Relaxed surfaces of PdSn7Si16O48 (P2)

Miller indices refer to the conventional cell with roughly a = 9.7 Å, b = 8.9 Å, c = 10.7 Å, beta = 109.5°. A slab's termination, or an adsorbate's site, needn't be the most stable one. Unless it was free, the lattice is the bulk crystal's, which may come from another functional.

A (110) slab (96 O, 2 Pd, 32 Si and 14 Sn atoms), relaxed in r2SCAN with the first 57 atoms held:
144
Lattice="10.7051 0 0 3.271 12.7163 0 0 0 26.4412" pbc="T T F"
O 4.074 12.183 10.843
O 4.983 2.286 10.929
O 10.326 2.273 10.907
O 6.616 8.633 10.916
O 7.667 2.322 11.029
O 2.297 2.376 11.025
O 9.29 8.73 11.012
O 11.969 8.688 10.955
O 3.946 8.77 11.031
Si 0.908 2.49 11.846
Si 6.285 2.473 11.859
Si 7.911 8.841 11.851
Si 2.573 8.919 11.873
O 8.991 0.281 12.037
O 3.625 0.355 12.045
O 5.248 6.702 12.036
O 10.622 6.716 12.051
O 6.233 3.872 12.619
O 11.553 3.888 12.615
Sn 1.635 5.698 12.569
Sn 6.988 5.686 12.557
O 7.85 10.236 12.624
O 13.173 10.327 12.65
Sn 8.624 12.043 12.556
Pd 3.271 12.125 12.64
O 0.906 1.222 12.945
O 6.306 1.201 12.938
O 2.579 7.611 12.932
O 7.937 7.561 12.924
O 4.986 11.499 13.496
O 8.729 5.138 13.559
O 3.354 5.152 13.574
O 10.352 11.504 13.57
O 5.09 8.826 13.826
Sn 2.654 0.662 13.922
Sn 8.051 0.657 13.927
O 3.4 2.482 13.87
O 8.826 2.467 13.866
Sn 4.307 7.028 13.925
Sn 9.669 7.018 13.936
O 10.436 8.828 13.87
O 6.039 6.002 14.442
O 7.67 12.374 14.44
O 11.397 6.009 14.492
O 13.07 12.381 14.461
Si 8.751 3.863 14.639
Si 5.005 10.222 14.585
Si 10.376 10.224 14.636
Si 3.367 3.872 14.653
O 2.007 4.003 15.515
O 7.36 3.966 15.46
O 3.65 10.315 15.458
O 8.993 10.337 15.471
O 6.309 10.436 15.509
O 4.686 4.059 15.559
O 10.03 4.077 15.6
O 11.679 10.431 15.564
O 5.274 5.504 7.012
O 10.67 5.522 7.012
O 6.867 11.866 7.039
O 12.349 11.852 7.032
O 4.939 2.685 7.216
O 10.33 2.695 7.227
O 6.509 9.067 7.269
O 12.032 9.055 7.282
Sn 4.493 0.818 7.744
Sn 9.9 0.828 7.767
Sn 6.118 7.18 7.76
Sn 11.541 7.187 7.763
Si 5.15 4.157 7.986
Si 10.521 4.178 7.988
Si 6.741 10.537 8.037
Si 12.173 10.541 8.044
O 6.196 0.012 8.182
O 2.528 6.37 8.213
O 7.831 6.395 8.205
O 0.884 0.054 8.307
O 6.536 4.145 8.854
O 1.183 4.161 8.885
O 9.202 4.296 8.929
O 8.143 10.512 8.878
O 10.815 10.634 8.931
O 3.855 4.264 8.964
O 2.791 10.579 9.013
O 5.466 10.667 9.048
Si 2.492 5.096 9.244
Si 7.828 5.104 9.218
Si 9.449 11.458 9.22
O 8.832 0.738 9.377
O 3.492 0.767 9.395
O 5.094 7.12 9.4
O 10.518 7.129 9.403
Si 4.109 11.506 9.355
O 7.743 5.621 10.74
O 9.375 11.993 10.737
Si 8.969 1.416 10.811
Si 3.596 1.47 10.819
O 2.405 5.634 10.76
Si 5.222 7.832 10.819
Si 10.604 7.844 10.825
O 7.219 0.684 15.706
Si 6.069 4.882 15.674
Si 11.4 4.902 15.738
Si 13.07 11.233 15.666
Si 7.693 11.251 15.659
O 1.945 0.662 15.751
O 8.932 7.025 15.762
O 3.599 7.074 15.754
O 6.192 5.572 17.108
O 7.788 11.934 17.094
O 13.179 11.955 17.08
Si 7.149 1.227 17.22
O 11.566 5.646 17.176
Si 8.954 7.629 17.248
Si 1.83 1.214 17.259
Si 3.538 7.639 17.261
O 11.152 2.021 17.468
O 5.792 2.062 17.517
O 8.468 2.155 17.523
O 2.201 8.52 17.502
O 10.222 8.631 17.467
O 3.116 2.18 17.627
O 7.555 8.356 17.609
O 4.872 8.543 17.607
O 3.481 6.373 18.299
O 5.085 12.665 18.305
O 10.413 12.674 18.255
Si 9.837 2.182 18.412
O 8.99 6.399 18.378
Si 11.56 8.624 18.408
Si 4.499 2.176 18.497
Si 6.218 8.511 18.531
Sn 5.158 5.52 18.748
Sn 12.14 11.93 18.714
Pd 10.612 5.543 18.833
Sn 6.797 11.879 18.753
O 10.044 3.65 19.131
O 11.723 10.068 19.22
O 4.706 3.654 19.257
O 6.417 9.996 19.275
O 9.706 0.877 19.443
O 11.371 7.312 19.38
O 4.381 0.838 19.482
O 6.053 7.171 19.501

A (10-2) slab (96 O, 2 Pd, 32 Si and 14 Sn atoms), relaxed in r2SCAN with the first 48 atoms held:
144
Lattice="8.8703 0 0 0 18.6928 0 0 0 25.0325" pbc="T T F"
O 4.352 0.373 10.828
O 0.065 5.044 10.836
O 4.417 9.731 10.825
O 0.029 14.346 10.829
Sn 0.945 1.796 11.212
Sn 3.488 6.461 11.191
Sn 0.945 11.126 11.17
Sn 3.471 15.808 11.191
O 0.065 7.879 11.546
O 4.417 3.192 11.557
O 4.352 12.55 11.554
O 0.029 17.269 11.553
O 2.177 9.985 12.196
O 2.25 14.667 12.226
Si 3.691 0.197 12.296
O 2.164 0.663 12.266
Si 0.732 4.874 12.299
O 2.259 5.341 12.255
Si 3.708 9.539 12.264
Si 0.729 14.195 12.28
O 8.199 0.983 12.361
O 5.083 5.581 12.36
O 8.256 10.28 12.359
O 5.042 14.958 12.358
O 3.827 7.908 12.623
O 0.615 12.568 12.631
O 3.807 17.26 12.645
O 0.636 3.242 12.674
O 6.775 3.468 12.729
Si 5.237 3.946 12.727
Si 8.127 8.655 12.705
O 6.693 12.867 12.747
Si 5.166 13.329 12.704
O 6.571 17.561 12.737
Si 8.088 18.039 12.716
O 6.603 8.188 12.75
O 4.529 0.985 13.428
O 8.779 5.649 13.443
O 4.488 10.318 13.439
O 8.803 14.986 13.435
Pd 8.022 2.384 13.8
Sn 5.388 7.049 13.797
Sn 7.905 11.731 13.8
Sn 5.388 16.412 13.803
O 4.529 3.783 14.172
O 8.803 8.475 14.165
O 4.488 13.143 14.161
O 8.779 17.812 14.157
O 8.234 0.14 7.272
O 5.057 4.799 7.263
O 8.099 9.567 7.301
O 5.088 14.134 7.254
O 6.68 2.552 7.411
O 6.625 7.222 7.425
O 6.831 11.981 7.372
O 6.622 16.566 7.417
Si 5.83 12.982 8.149
Si 5.785 3.641 8.16
Si 7.478 8.348 8.181
Si 7.501 17.672 8.162
Sn 8.311 1.817 8.258
O 0.218 3.702 8.287
Sn 4.996 6.472 8.252
O 4.21 8.352 8.288
Pd 8.389 11.18 8.286
O 0.198 13.092 8.31
Sn 5.001 15.805 8.265
O 4.208 17.688 8.288
O 8.671 7.531 8.943
O 4.648 2.811 8.98
O 4.691 12.152 8.969
O 8.641 16.847 8.986
O 6.734 4.556 9.229
O 6.549 18.576 9.229
O 6.555 9.169 9.298
O 6.693 13.933 9.259
Si 8.225 13.518 9.635
O 0.709 0.44 9.723
Si 8.273 4.142 9.654
O 3.726 5.085 9.728
Si 5.023 8.785 9.657
O 0.749 9.789 9.692
O 3.736 14.439 9.707
Si 5.013 18.152 9.654
Si 3.701 3.465 10.12
O 2.225 7.553 10.128
Si 0.755 8.159 10.084
O 8.101 11.898 10.109
O 2.21 12.231 10.114
Si 3.695 12.806 10.08
O 2.2 16.892 10.139
Si 0.735 17.511 10.105
O 8.12 2.564 10.218
O 2.217 2.886 10.169
O 5.169 7.206 10.227
O 5.18 16.576 10.229
O 0.749 1.604 14.745
O 3.681 6.27 14.769
O 0.752 10.959 14.771
O 3.687 15.642 14.785
Si 5.249 0.742 14.866
O 6.735 1.358 14.895
Si 8.082 5.33 14.874
O 6.611 5.929 14.873
Si 5.178 10.036 14.888
O 6.655 10.634 14.863
Si 8.117 14.718 14.89
O 6.638 15.302 14.861
Si 0.58 0.023 15.321
O 8.13 3.69 15.26
Si 3.843 4.687 15.337
O 5.136 8.413 15.268
Si 0.593 9.38 15.34
O 8.163 13.093 15.27
Si 3.84 14.054 15.343
O 5.198 17.803 15.258
O 2.296 4.274 15.746
O 2.139 18.329 15.707
O 2.129 8.955 15.762
O 2.3 13.638 15.761
O 4.259 1.366 15.994
O 0.17 5.961 16.014
O 4.219 10.687 16.02
O 0.212 15.371 16.014
O 8.659 0.451 16.698
Sn 0.525 2.347 16.707
O 4.626 5.135 16.72
Sn 3.848 7.016 16.73
O 8.657 9.824 16.71
Sn 0.571 11.705 16.736
O 4.646 14.493 16.716
Sn 3.873 16.382 16.744
Si 3.093 0.545 16.777
Si 1.338 5.166 16.82
Si 3.08 9.858 16.837
Si 1.352 14.545 16.834
O 2.191 1.632 17.517
O 2.208 6.281 17.561
O 2.194 10.954 17.587
O 2.24 15.639 17.583
O 0.612 4.006 17.719
O 3.797 8.686 17.727
O 0.63 13.378 17.726
O 3.793 18.07 17.695

A (100) slab (96 O, 2 Pd, 32 Si and 14 Sn atoms), relaxed in r2SCAN with the first 104 atoms held:
144
Lattice="8.8703 0 0 0 10.7051 0 0 0 34.4847" pbc="T T F"
O 8.199 8.991 11.448
O 0.636 0.906 11.489
O 8.256 3.625 11.496
O 0.615 6.306 11.479
O 6.775 0.803 11.697
O 4.417 2.007 11.689
O 2.177 3.4 11.747
O 4.488 4.686 11.699
O 6.693 6.126 11.744
O 4.352 7.36 11.701
O 2.164 8.826 11.739
O 4.529 10.03 11.683
Si 5.237 0.698 12.164
Si 3.708 3.367 12.197
Si 5.166 6.065 12.205
Si 3.691 8.751 12.2
Si 0.729 6.285 13.143
Si 8.088 8.971 13.122
Si 0.732 0.908 13.164
Si 8.127 3.6 13.156
O 2.259 0.848 13.629
O 6.603 3.54 13.622
O 2.25 6.233 13.616
O 0.029 7.667 13.614
O 6.571 8.886 13.593
O 0.065 2.297 13.655
O 8.803 4.983 13.657
O 8.779 10.326 13.664
O 5.083 0.692 13.84
O 3.827 3.354 13.866
O 5.042 6.039 13.87
O 3.807 8.729 13.866
Sn 3.488 1.635 14.958
Sn 5.388 4.307 14.966
Sn 3.471 6.988 14.958
Sn 5.388 9.669 14.95
O 3.807 5.248 16.05
O 5.042 7.937 16.046
O 3.827 10.622 16.05
O 5.083 2.579 16.076
O 0.065 0.974 16.261
O 2.259 2.423 16.287
O 8.779 3.65 16.252
O 6.571 5.09 16.323
O 0.029 6.309 16.302
O 2.25 7.743 16.3
O 8.803 8.993 16.258
O 6.603 10.436 16.294
Si 0.732 2.363 16.752
Si 8.088 5.005 16.794
Si 0.729 7.691 16.773
Si 8.127 10.376 16.759
Si 3.691 5.225 17.716
Si 5.166 7.911 17.711
Si 3.708 10.609 17.719
Si 5.237 2.573 17.752
O 4.417 1.264 18.227
O 6.775 2.468 18.219
O 4.529 3.946 18.233
O 2.164 5.15 18.177
O 4.352 6.616 18.215
O 6.693 7.85 18.171
O 4.488 9.29 18.217
O 2.177 10.576 18.169
O 0.636 2.365 18.427
O 0.615 7.67 18.437
O 8.256 10.352 18.42
O 8.199 4.986 18.468
Sn 0.945 0.617 19.51
Pd 8.022 3.271 19.514
Sn 0.945 5.925 19.517
Sn 7.905 8.624 19.514
O 8.199 1.556 20.559
O 0.636 4.177 20.601
O 8.256 6.896 20.607
O 0.615 9.577 20.591
O 4.529 2.596 20.794
O 6.775 4.074 20.809
O 4.417 5.278 20.801
O 4.488 7.957 20.81
O 4.352 10.631 20.813
O 2.164 1.392 20.85
O 2.177 6.671 20.858
O 6.693 9.397 20.856
Si 3.691 1.317 21.311
Si 5.237 3.969 21.276
Si 3.708 6.638 21.308
Si 5.166 9.336 21.316
Si 8.088 1.537 22.234
Si 0.732 4.179 22.275
Si 8.127 6.871 22.268
Si 0.729 9.556 22.254
O 0.029 0.233 22.726
O 6.571 1.452 22.704
O 2.259 4.119 22.741
O 6.603 6.811 22.734
O 2.25 9.504 22.727
O 8.779 2.892 22.776
O 0.065 5.568 22.767
O 8.803 8.254 22.769
O 3.807 1.294 22.978
O 5.083 3.963 22.951
O 3.827 6.625 22.978
O 5.042 9.31 22.982
O 8.821 0.228 6.895
O 0.112 8.218 7.022
O 7.96 2.723 7.164
O 8.806 5.467 7.199
O 2.366 9.781 7.3
Si 0.832 9.655 7.466
Si 7.908 1.195 7.796
Si 0.288 6.898 7.936
Si 8.336 4.095 7.977
O 6.765 0.273 8.534
O 1.665 7.032 8.824
O 7.078 4.419 8.955
O 0.744 3.963 9.062
O 0.544 9.741 9.185
O 8.57 1.56 9.297
O 8.117 7.054 9.263
Pd 7.972 10.697 10.272
Sn 7.883 5.429 10.429
Sn 0.937 8.096 10.371
Sn 0.874 2.648 10.525
Sn 5.403 2.218 24.117
Sn 3.452 4.893 24.13
Sn 5.422 7.562 24.145
Sn 3.449 10.238 24.133
O 3.805 1.177 25.321
O 5.007 3.862 25.304
O 3.829 6.542 25.326
O 5.068 9.211 25.33
O 6.19 1.451 25.838
O 2.678 9.445 25.849
O 2.638 4.131 25.853
O 6.212 6.773 25.86
Si 4.796 1.205 26.656
Si 4.033 3.882 26.662
Si 4.812 6.55 26.671
Si 4.077 9.226 26.666
O 4.284 2.515 27.496
O 4.559 5.184 27.505
O 4.317 7.865 27.513
O 4.57 10.546 27.503
